Relaxed structures from a DFT study of the etch step *Al + *OH + HF(g) + NH3(g) → *Al-F + H2O(g) + NH3(g) (HF turning OH into H2O, with NH3 as the proton's relay) on hydroxylated α-Al2O3(0001), with 15.3 bridging OH per nm²

They can include metastable forms and reference structures, such as a clean host or a free molecule. Learned potentials proposed many of the starting structures, and made any amorphous part.

A slab (Al49FH20O83), relaxed in r2SCAN+rVV10 with the first 35 atoms held:
153
Lattice="12.5758 0 0 -6.2879 10.891 0 0 0 22.5" pbc="T T F"
Al 0.001 0 6
Al 8.085 1.556 6
Al 3.594 3.112 6
Al -0.897 4.668 6
Al 7.187 6.224 6
Al 2.696 7.78 6
Al -1.796 9.335 6
O 11.002 0.59 6.137
O 1.299 1.069 6.137
O 3.871 1.453 6.137
O 6.511 2.146 6.137
O 9.383 2.625 6.137
O -0.621 3.009 6.137
O 2.019 3.702 6.137
O 4.892 4.181 6.137
O 7.464 4.565 6.137
O -2.472 5.258 6.137
O 0.401 5.737 6.137
O 2.972 6.121 6.137
O 5.612 6.814 6.137
O -4.091 7.293 6.137
O -1.519 7.677 6.137
O 1.121 8.369 6.137
O 3.994 8.848 6.137
O 6.565 9.233 6.137
O -3.37 9.925 6.137
O -0.498 10.404 6.137
O 2.074 10.789 6.137
Al 5.391 1.038 7.002
Al 0.899 2.594 7.002
Al 8.984 4.149 7.002
Al 4.492 5.705 7.002
Al 0.001 7.261 7.002
Al -4.491 8.817 7.002
Al 3.594 10.373 7.002
Al 2.675 0.509 7.284
Al 10.79 2.062 7.293
Al 6.295 3.633 7.274
Al 1.795 5.192 7.275
Al -2.695 6.74 7.273
Al 5.393 8.32 7.292
Al 0.904 9.855 7.277
O 9.567 0.941 8.246
O 2.319 2.139 8.247
O 4.272 0.07 8.303
O 6.779 0.562 8.282
O -0.208 1.636 8.289
O 5.105 2.486 8.291
O 7.858 3.18 8.284
O 10.38 3.67 8.284
O 0.627 4.058 8.294
O 3.374 4.743 8.286
O 5.887 5.224 8.281
O 8.7 5.591 8.276
O -1.107 6.287 8.285
O 1.407 6.781 8.29
O 4.205 7.154 8.292
O 6.977 7.816 8.252
O -3.081 8.323 8.265
O -0.277 8.708 8.28
O 2.467 9.4 8.282
O 4.987 9.895 8.287
O -4.767 10.264 8.287
Al 8.092 1.553 9.143
Al 3.586 3.12 9.083
Al 7.191 6.217 9.139
Al -1.791 9.31 9.135
Al -0.901 4.664 9.151
Al 2.699 7.796 9.162
Al 12.566 0.009 9.368
Al 5.398 1.024 9.605
Al 0.878 2.598 9.593
Al 8.984 4.143 9.608
Al 4.505 5.748 9.607
Al 0.014 7.254 9.616
Al -4.521 8.794 9.568
Al 3.604 10.386 9.604
O 11.112 0.507 10.415
O 1.176 1.052 10.414
O 8.316 7.171 10.441
O 6.622 9.411 10.426
O -3.182 9.755 10.442
O 8.342 0.119 10.46
O 3.83 1.69 10.503
O 6.672 2.035 10.476
O 9.175 2.517 10.465
O -0.625 3.241 10.479
O 2.212 3.586 10.519
O 4.742 4.097 10.45
O 7.464 4.79 10.473
O -2.292 5.155 10.458
O 0.217 5.631 10.493
O 2.99 6.314 10.506
O 5.804 6.717 10.478
O -1.506 7.897 10.471
O 1.321 8.237 10.483
O 3.816 8.753 10.479
O -0.682 10.292 10.465
Al 2.615 0.41 11.177
Al 10.801 1.995 11.349
Al 6.33 3.634 11.375
Al 1.779 5.187 11.411
Al -2.698 6.748 11.371
Al 5.467 8.448 11.382
Al 0.918 9.837 11.387
Al 3.675 3.195 11.586
Al 8.064 1.564 11.712
Al -0.961 4.677 11.716
Al 7.167 6.275 11.695
Al 2.747 7.789 11.739
Al -1.796 9.371 11.71
O 4.029 0.053 12.532
O 6.931 0.44 12.605
H 4.774 0.673 12.578
O 9.589 1.098 12.604
O 5.068 2.642 12.566
O 7.642 3.102 12.626
O 10.461 3.568 12.576
H 8.417 3.694 12.644
O 0.584 4.183 12.604
O 5.988 5.151 12.622
O 8.689 5.792 12.566
O -1.338 6.214 12.627
O 1.618 6.639 12.636
H -0.594 6.839 12.642
O 4.289 7.47 12.644
O 6.815 7.795 12.608
O -2.961 8.275 12.606
H 7.628 8.321 12.633
O -0.284 8.882 12.583
O 2.278 9.312 12.623
O -0.456 1.695 12.721
H 0.188 2.428 12.704
O 3.091 4.457 12.715
H 2.988 9.975 12.658
H 4.717 6.616 12.764
O 5.161 9.796 12.767
O -4.62 10.862 12.752
H 3.874 4.959 12.972
Al 0.004 0.127 13.302
H 7.309 0.177 13.447
H -1.782 3.316 13.44
H 6.403 4.888 13.45
H -2.588 7.977 13.44
H -3.939 10.623 13.393
H 9.674 1.476 13.481
H 5.204 2.866 13.486
H 0.71 4.513 13.496
H 8.85 6.042 13.475
H 1.951 6.446 13.515
H -0.097 9.143 13.485
H 4.926 9.181 13.477
F 0.047 0.051 14.972
